Relaxed structures from a DFT study of the reaction SiH4(g) → SiH3* + H* (dissociative adsorption) at neighbouring atoms of two dimers in one row (bare Ge and bare Ge) on clean Si(001)-2×1

They can include metastable forms and reference structures, such as a clean host or a free molecule. Learned potentials proposed many of the starting structures, and made any amorphous part.

A slab (Ge2H36Si111), relaxed in r2SCAN+rVV10 with the first 64 atoms held:
149
Lattice="15.3748 0 0 0 15.3748 0 0 0 25" pbc="T T F"
H 1.922 0.789 6
H 5.766 0.789 6
H 9.609 0.789 6
H 13.453 0.789 6
H 1.922 3.055 6
H 5.766 3.055 6
H 9.609 3.055 6
H 13.453 3.055 6
H 1.922 4.633 6
H 5.766 4.633 6
H 9.609 4.633 6
H 13.453 4.633 6
H 1.922 6.899 6
H 5.766 6.899 6
H 9.609 6.899 6
H 13.453 6.899 6
H 1.922 8.476 6
H 5.766 8.476 6
H 9.609 8.476 6
H 13.453 8.476 6
H 1.922 10.742 6
H 5.766 10.742 6
H 9.609 10.742 6
H 13.453 10.742 6
H 1.922 12.32 6
H 5.766 12.32 6
H 9.609 12.32 6
H 13.453 12.32 6
H 1.922 14.586 6
H 5.766 14.586 6
H 9.609 14.586 6
H 13.453 14.586 6
Si 1.922 1.922 6.968
Si 5.766 1.922 6.968
Si 9.609 1.922 6.968
Si 13.453 1.922 6.968
Si 1.922 5.766 6.968
Si 5.766 5.766 6.968
Si 9.609 5.766 6.968
Si 13.453 5.766 6.968
Si 1.922 9.609 6.968
Si 5.766 9.609 6.968
Si 9.609 9.609 6.968
Si 13.453 9.609 6.968
Si 1.922 13.453 6.968
Si 5.766 13.453 6.968
Si 9.609 13.453 6.968
Si 13.453 13.453 6.968
Si 0 1.922 8.327
Si 3.844 1.922 8.327
Si 7.687 1.922 8.327
Si 11.531 1.922 8.327
Si 0 5.766 8.327
Si 3.844 5.766 8.327
Si 7.687 5.766 8.327
Si 11.531 5.766 8.327
Si 0 9.609 8.327
Si 3.844 9.609 8.327
Si 7.687 9.609 8.327
Si 11.531 9.609 8.327
Si 0 13.453 8.327
Si 3.844 13.453 8.327
Si 7.687 13.453 8.327
Si 11.531 13.453 8.327
Si 3.908 0.001 9.681
Si 7.672 -0.001 9.688
Si 11.59 -0.001 9.684
Si 15.359 0.001 9.684
Si 3.86 3.843 9.686
Si 7.625 3.845 9.685
Si 11.546 3.842 9.682
Si 15.311 3.843 9.68
Si 3.909 7.687 9.681
Si 7.673 7.689 9.689
Si 11.591 7.688 9.683
Si 15.359 7.687 9.683
Si 3.863 11.531 9.686
Si 7.625 11.53 9.686
Si 11.547 11.533 9.681
Si 15.313 11.531 9.679
Si 1.954 0.001 10.94
Si 1.89 3.845 10.941
Si 9.582 3.844 10.944
Si 1.954 7.687 10.938
Si 1.892 11.53 10.939
Si 9.584 11.53 10.943
Si 9.64 7.695 10.951
Si 9.639 15.367 10.952
Si 5.791 0.001 11.142
Si 13.481 0.002 11.137
Si 5.736 3.844 11.145
Si 13.423 3.841 11.133
Si 5.793 7.687 11.143
Si 13.481 7.686 11.135
Si 5.737 11.531 11.147
Si 13.426 11.534 11.129
Si 1.919 1.923 12.268
Si 9.606 1.921 12.271
Si 1.919 5.768 12.268
Si 9.612 5.765 12.268
Si 1.921 9.607 12.267
Si 9.609 9.621 12.28
Si 9.603 13.441 12.282
Si 1.92 13.452 12.266
Si 13.449 1.923 12.544
Si 13.442 5.759 12.537
Si 13.447 9.614 12.529
Si 13.453 13.453 12.538
Si 5.764 1.921 12.554
Si 5.764 5.766 12.555
Si 5.766 9.606 12.554
Si 5.766 13.457 12.553
Si 3.734 1.816 13.805
Si 11.425 1.819 13.801
Si 0.099 2.029 13.799
Si 7.791 2.027 13.81
Si 0.09 5.65 13.79
Si 7.806 5.634 13.778
Si 3.732 5.873 13.808
Si 11.43 5.888 13.805
Si 3.733 9.503 13.806
Si 11.442 9.495 13.804
Si 0.091 9.723 13.785
Si 7.801 9.739 13.788
Si 0.101 13.345 13.795
Si 7.786 13.354 13.815
Si 11.436 13.546 13.8
Si 3.734 13.56 13.804
Si 0.975 -0.001 14.536
Si 8.685 0 14.524
Si 2.844 3.843 14.537
Si 10.546 3.855 14.528
Si 0.949 7.686 14.515
Si 2.843 11.532 14.536
Si 10.573 11.519 14.551
Ge 8.639 7.688 14.695
Si 3.199 0 15.256
Si 0.619 3.844 15.257
Si 8.322 3.845 15.251
Si 3.164 7.689 15.25
Si 11.011 7.692 15.327
Si 0.614 11.528 15.254
Si 10.908 15.369 15.251
Ge 8.28 11.531 15.395
H 5.919 6.435 16.426
H 5.91 8.904 16.382
H 7.973 7.681 16.58
Si 6.489 7.682 16.973
H 6.465 7.709 18.452

A slab (Ge2H36Si111), relaxed in r2SCAN+rVV10 with the first 64 atoms held:
149
Lattice="15.3748 0 0 0 15.3748 0 0 0 25" pbc="T T F"
H 1.922 0.789 6
H 5.766 0.789 6
H 9.609 0.789 6
H 13.453 0.789 6
H 1.922 3.055 6
H 5.766 3.055 6
H 9.609 3.055 6
H 13.453 3.055 6
H 1.922 4.633 6
H 5.766 4.633 6
H 9.609 4.633 6
H 13.453 4.633 6
H 1.922 6.899 6
H 5.766 6.899 6
H 9.609 6.899 6
H 13.453 6.899 6
H 1.922 8.476 6
H 5.766 8.476 6
H 9.609 8.476 6
H 13.453 8.476 6
H 1.922 10.742 6
H 5.766 10.742 6
H 9.609 10.742 6
H 13.453 10.742 6
H 1.922 12.32 6
H 5.766 12.32 6
H 9.609 12.32 6
H 13.453 12.32 6
H 1.922 14.586 6
H 5.766 14.586 6
H 9.609 14.586 6
H 13.453 14.586 6
Si 1.922 1.922 6.968
Si 5.766 1.922 6.968
Si 9.609 1.922 6.968
Si 13.453 1.922 6.968
Si 1.922 5.766 6.968
Si 5.766 5.766 6.968
Si 9.609 5.766 6.968
Si 13.453 5.766 6.968
Si 1.922 9.609 6.968
Si 5.766 9.609 6.968
Si 9.609 9.609 6.968
Si 13.453 9.609 6.968
Si 1.922 13.453 6.968
Si 5.766 13.453 6.968
Si 9.609 13.453 6.968
Si 13.453 13.453 6.968
Si 0 1.922 8.327
Si 3.844 1.922 8.327
Si 7.687 1.922 8.327
Si 11.531 1.922 8.327
Si 0 5.766 8.327
Si 3.844 5.766 8.327
Si 7.687 5.766 8.327
Si 11.531 5.766 8.327
Si 0 9.609 8.327
Si 3.844 9.609 8.327
Si 7.687 9.609 8.327
Si 11.531 9.609 8.327
Si 0 13.453 8.327
Si 3.844 13.453 8.327
Si 7.687 13.453 8.327
Si 11.531 13.453 8.327
Si 3.907 0.001 9.679
Si 7.673 -0.001 9.687
Si 11.592 -0.001 9.686
Si 15.357 0.001 9.684
Si 3.857 3.843 9.683
Si 7.626 3.845 9.684
Si 11.547 3.843 9.686
Si 15.308 3.843 9.682
Si 3.908 7.686 9.68
Si 7.675 7.689 9.687
Si 11.593 7.688 9.685
Si 15.358 7.687 9.684
Si 3.86 11.531 9.684
Si 7.626 11.53 9.683
Si 11.551 11.533 9.684
Si 15.313 11.531 9.681
Si 1.953 0.001 10.937
Si 1.888 3.843 10.939
Si 9.581 3.846 10.946
Si 1.954 7.687 10.938
Si 1.891 11.53 10.941
Si 9.585 11.532 10.94
Si 9.641 7.695 10.952
Si 9.639 15.368 10.953
Si 5.792 0.001 11.135
Si 13.481 0.001 11.142
Si 5.734 3.842 11.136
Si 13.423 3.842 11.143
Si 5.793 7.686 11.137
Si 13.482 7.686 11.14
Si 5.736 11.531 11.138
Si 13.429 11.532 11.139
Si 1.92 1.921 12.266
Si 9.605 1.922 12.272
Si 1.917 5.765 12.266
Si 9.61 5.768 12.274
Si 1.923 9.606 12.269
Si 9.609 9.624 12.276
Si 9.603 13.442 12.281
Si 1.923 13.454 12.264
Si 5.762 1.922 12.544
Si 5.759 5.762 12.544
Si 13.444 5.764 12.55
Si 5.763 9.607 12.541
Si 13.452 9.611 12.543
Si 5.764 13.456 12.541
Si 13.457 13.454 12.548
Si 13.45 1.921 12.553
Si 3.738 1.813 13.8
Si 11.419 1.821 13.807
Si 0.106 2.026 13.804
Si 7.784 2.029 13.802
Si 7.791 5.629 13.776
Si 0.099 5.655 13.8
Si 3.734 5.869 13.798
Si 11.424 5.891 13.816
Si 3.742 9.497 13.802
Si 11.436 9.497 13.809
Si 0.104 9.714 13.801
Si 7.792 9.742 13.773
Si 0.111 13.347 13.802
Si 7.778 13.352 13.806
Si 11.432 13.546 13.805
Si 3.74 13.562 13.795
Si 1.002 0 14.537
Si 8.661 0 14.522
Si 2.849 3.841 14.533
Si 10.537 3.857 14.53
Si 0.982 7.683 14.536
Si 2.863 11.529 14.529
Si 10.556 11.521 14.544
Ge 8.61 7.689 14.678
Si 8.311 3.842 15.247
Si 10.881 15.37 15.246
Si 0.626 3.842 15.262
Si 3.208 7.682 15.258
Si 10.978 7.697 15.329
Si 0.642 11.53 15.254
Si 3.227 15.373 15.263
Ge 8.267 11.532 15.385
H 7.741 7.6 16.488
H 5.946 9.214 16.696
Si 6.791 8.28 17.467
H 6 7.189 18.075
H 7.639 8.977 18.456

A slab (Ge2H38Si111), relaxed in r2SCAN+rVV10 with the first 64 atoms held:
151
Lattice="15.3748 0 0 0 15.3748 0 0 0 25" pbc="T T F"
H 1.922 0.789 6
H 5.766 0.789 6
H 9.609 0.789 6
H 13.453 0.789 6
H 1.922 3.055 6
H 5.766 3.055 6
H 9.609 3.055 6
H 13.453 3.055 6
H 1.922 4.633 6
H 5.766 4.633 6
H 9.609 4.633 6
H 13.453 4.633 6
H 1.922 6.899 6
H 5.766 6.899 6
H 9.609 6.899 6
H 13.453 6.899 6
H 1.922 8.476 6
H 5.766 8.476 6
H 9.609 8.476 6
H 13.453 8.476 6
H 1.922 10.742 6
H 5.766 10.742 6
H 9.609 10.742 6
H 13.453 10.742 6
H 1.922 12.32 6
H 5.766 12.32 6
H 9.609 12.32 6
H 13.453 12.32 6
H 1.922 14.586 6
H 5.766 14.586 6
H 9.609 14.586 6
H 13.453 14.586 6
Si 1.922 1.922 6.968
Si 5.766 1.922 6.968
Si 9.609 1.922 6.968
Si 13.453 1.922 6.968
Si 1.922 5.766 6.968
Si 5.766 5.766 6.968
Si 9.609 5.766 6.968
Si 13.453 5.766 6.968
Si 1.922 9.609 6.968
Si 5.766 9.609 6.968
Si 9.609 9.609 6.968
Si 13.453 9.609 6.968
Si 1.922 13.453 6.968
Si 5.766 13.453 6.968
Si 9.609 13.453 6.968
Si 13.453 13.453 6.968
Si 0 1.922 8.327
Si 3.844 1.922 8.327
Si 7.687 1.922 8.327
Si 11.531 1.922 8.327
Si 0 5.766 8.327
Si 3.844 5.766 8.327
Si 7.687 5.766 8.327
Si 11.531 5.766 8.327
Si 0 9.609 8.327
Si 3.844 9.609 8.327
Si 7.687 9.609 8.327
Si 11.531 9.609 8.327
Si 0 13.453 8.327
Si 3.844 13.453 8.327
Si 7.687 13.453 8.327
Si 11.531 13.453 8.327
Si 3.902 0.002 9.677
Si 7.675 0.002 9.687
Si 11.59 0 9.686
Si 15.353 0 9.688
Si 3.863 3.843 9.686
Si 7.631 3.845 9.688
Si 11.546 3.842 9.686
Si 15.315 3.841 9.679
Si 3.903 7.686 9.679
Si 7.664 7.688 9.682
Si 11.583 7.689 9.685
Si 15.355 7.687 9.686
Si 3.863 11.531 9.684
Si 7.637 11.529 9.685
Si 11.556 11.531 9.682
Si 15.315 11.532 9.679
Si 1.951 0.001 10.939
Si 1.893 3.843 10.94
Si 1.95 7.686 10.94
Si 9.625 7.698 10.947
Si 1.893 11.531 10.939
Si 9.596 11.52 10.946
Si 9.585 3.848 10.957
Si 9.639 15.372 10.955
Si 5.788 0.009 11.129
Si 5.74 3.846 11.144
Si 13.429 3.834 11.133
Si 5.786 7.681 11.136
Si 13.473 7.689 11.138
Si 5.744 11.53 11.134
Si 13.433 11.537 11.137
Si 13.476 15.372 11.148
Si 1.923 1.921 12.267
Si 9.608 1.922 12.289
Si 1.924 5.765 12.268
Si 9.576 5.777 12.265
Si 1.921 9.609 12.266
Si 9.609 9.609 12.275
Si 9.645 13.442 12.259
Si 1.922 13.454 12.266
Si 13.464 5.756 12.531
Si 5.757 9.607 12.537
Si 13.455 9.614 12.54
Si 5.749 13.463 12.525
Si 5.763 1.922 12.55
Si 13.45 1.921 12.557
Si 5.771 5.763 12.556
Si 13.443 13.453 12.56
Si 7.792 13.44 13.734
Si 3.737 1.817 13.805
Si 11.428 1.807 13.83
Si 0.108 2.025 13.803
Si 7.782 2.035 13.822
Si 0.107 5.654 13.801
Si 7.806 5.687 13.796
Si 11.426 5.794 13.756
Si 3.74 5.872 13.802
Si 3.737 9.501 13.798
Si 7.794 9.615 13.757
Si 11.42 9.61 13.776
Si 0.105 9.718 13.798
Si 0.105 13.344 13.799
Si 11.406 13.509 13.806
Si 3.737 13.565 13.802
Si 8.714 0.038 14.542
Si 2.853 3.846 14.54
Si 10.488 3.809 14.547
Si 0.987 7.687 14.532
Si 2.858 11.532 14.534
Si 0.993 15.37 14.537
Ge 8.366 7.668 15.02
Si 10.81 7.692 15.006
Si 10.863 11.547 14.996
Ge 8.416 11.536 15.051
Si 8.271 3.862 15.246
Si 3.218 0.002 15.265
Si 0.627 3.84 15.261
Si 3.211 7.687 15.257
Si 0.634 11.531 15.257
Si 10.926 15.347 15.251
H 11.378 7.668 16.384
H 11.391 11.529 16.392
H 7.833 7.69 16.459
H 5.912 11.618 16.989
Si 7.386 11.645 17.184
H 7.767 12.913 17.855
H 7.79 10.493 18.027

A slab (Ge2H36Si111), relaxed in r2SCAN+rVV10 with the first 64 atoms held:
149
Lattice="15.3748 0 0 0 15.3748 0 0 0 25" pbc="T T F"
H 1.922 0.789 6
H 5.766 0.789 6
H 9.609 0.789 6
H 13.453 0.789 6
H 1.922 3.055 6
H 5.766 3.055 6
H 9.609 3.055 6
H 13.453 3.055 6
H 1.922 4.633 6
H 5.766 4.633 6
H 9.609 4.633 6
H 13.453 4.633 6
H 1.922 6.899 6
H 5.766 6.899 6
H 9.609 6.899 6
H 13.453 6.899 6
H 1.922 8.476 6
H 5.766 8.476 6
H 9.609 8.476 6
H 13.453 8.476 6
H 1.922 10.742 6
H 5.766 10.742 6
H 9.609 10.742 6
H 13.453 10.742 6
H 1.922 12.32 6
H 5.766 12.32 6
H 9.609 12.32 6
H 13.453 12.32 6
H 1.922 14.586 6
H 5.766 14.586 6
H 9.609 14.586 6
H 13.453 14.586 6
Si 1.922 1.922 6.968
Si 5.766 1.922 6.968
Si 9.609 1.922 6.968
Si 13.453 1.922 6.968
Si 1.922 5.766 6.968
Si 5.766 5.766 6.968
Si 9.609 5.766 6.968
Si 13.453 5.766 6.968
Si 1.922 9.609 6.968
Si 5.766 9.609 6.968
Si 9.609 9.609 6.968
Si 13.453 9.609 6.968
Si 1.922 13.453 6.968
Si 5.766 13.453 6.968
Si 9.609 13.453 6.968
Si 13.453 13.453 6.968
Si 0 1.922 8.327
Si 3.844 1.922 8.327
Si 7.687 1.922 8.327
Si 11.531 1.922 8.327
Si 0 5.766 8.327
Si 3.844 5.766 8.327
Si 7.687 5.766 8.327
Si 11.531 5.766 8.327
Si 0 9.609 8.327
Si 3.844 9.609 8.327
Si 7.687 9.609 8.327
Si 11.531 9.609 8.327
Si 0 13.453 8.327
Si 3.844 13.453 8.327
Si 7.687 13.453 8.327
Si 11.531 13.453 8.327
Si 3.901 0.003 9.676
Si 7.671 0.001 9.684
Si 11.588 0 9.686
Si 15.354 0.001 9.686
Si 3.862 3.843 9.685
Si 7.628 3.845 9.686
Si 11.545 3.842 9.685
Si 15.316 3.842 9.678
Si 3.904 7.685 9.679
Si 7.667 7.688 9.685
Si 11.581 7.689 9.688
Si 15.357 7.687 9.684
Si 3.863 11.532 9.683
Si 7.641 11.528 9.69
Si 11.555 11.53 9.684
Si 15.317 11.533 9.679
Si 1.95 0 10.939
Si 1.892 3.842 10.94
Si 1.951 7.687 10.939
Si 1.895 11.532 10.939
Si 9.582 3.847 10.953
Si 9.626 7.693 10.957
Si 9.6 11.516 10.958
Si 9.634 15.37 10.952
Si 5.785 0.012 11.127
Si 13.477 0 11.144
Si 5.738 3.845 11.143
Si 13.43 3.834 11.13
Si 5.785 7.68 11.136
Si 13.476 7.688 11.135
Si 5.743 11.531 11.135
Si 13.435 11.539 11.135
Si 1.92 1.921 12.268
Si 9.606 1.92 12.28
Si 1.923 5.765 12.266
Si 9.572 5.77 12.273
Si 1.923 9.609 12.265
Si 9.604 9.603 12.295
Si 9.64 13.443 12.265
Si 1.921 13.453 12.268
Si 13.473 5.756 12.527
Si 5.752 9.607 12.535
Si 13.47 9.614 12.534
Si 5.745 13.467 12.524
Si 5.762 1.922 12.552
Si 13.452 1.923 12.552
Si 5.768 5.761 12.556
Si 13.45 13.456 12.555
Si 7.784 13.448 13.735
Si 3.733 1.814 13.806
Si 11.426 1.816 13.814
Si 0.106 2.028 13.805
Si 7.784 2.043 13.818
Si 0.11 5.652 13.803
Si 7.799 5.675 13.799
Si 11.441 5.795 13.757
Si 3.737 5.873 13.802
Si 3.735 9.499 13.799
Si 7.778 9.614 13.764
Si 11.449 9.613 13.782
Si 0.111 9.721 13.8
Si 0.106 13.343 13.802
Si 11.419 13.53 13.8
Si 3.734 13.568 13.804
Si 8.717 0.046 14.534
Si 2.849 3.845 14.536
Si 10.493 3.819 14.54
Si 0.989 7.687 14.533
Si 2.858 11.533 14.533
Si 0.992 15.372 14.538
Si 10.845 11.559 14.932
Ge 8.346 7.661 15.017
Si 10.79 7.692 14.956
Ge 8.406 11.541 15.048
Si 10.93 15.365 15.246
Si 3.216 0.002 15.273
Si 0.625 3.84 15.27
Si 8.277 3.859 15.258
Si 3.213 7.687 15.263
Si 0.634 11.532 15.265
H 7.83 7.679 16.463
H 5.956 11.648 17.06
Si 7.436 11.658 17.208
H 7.853 12.921 17.867
H 7.853 10.5 18.036
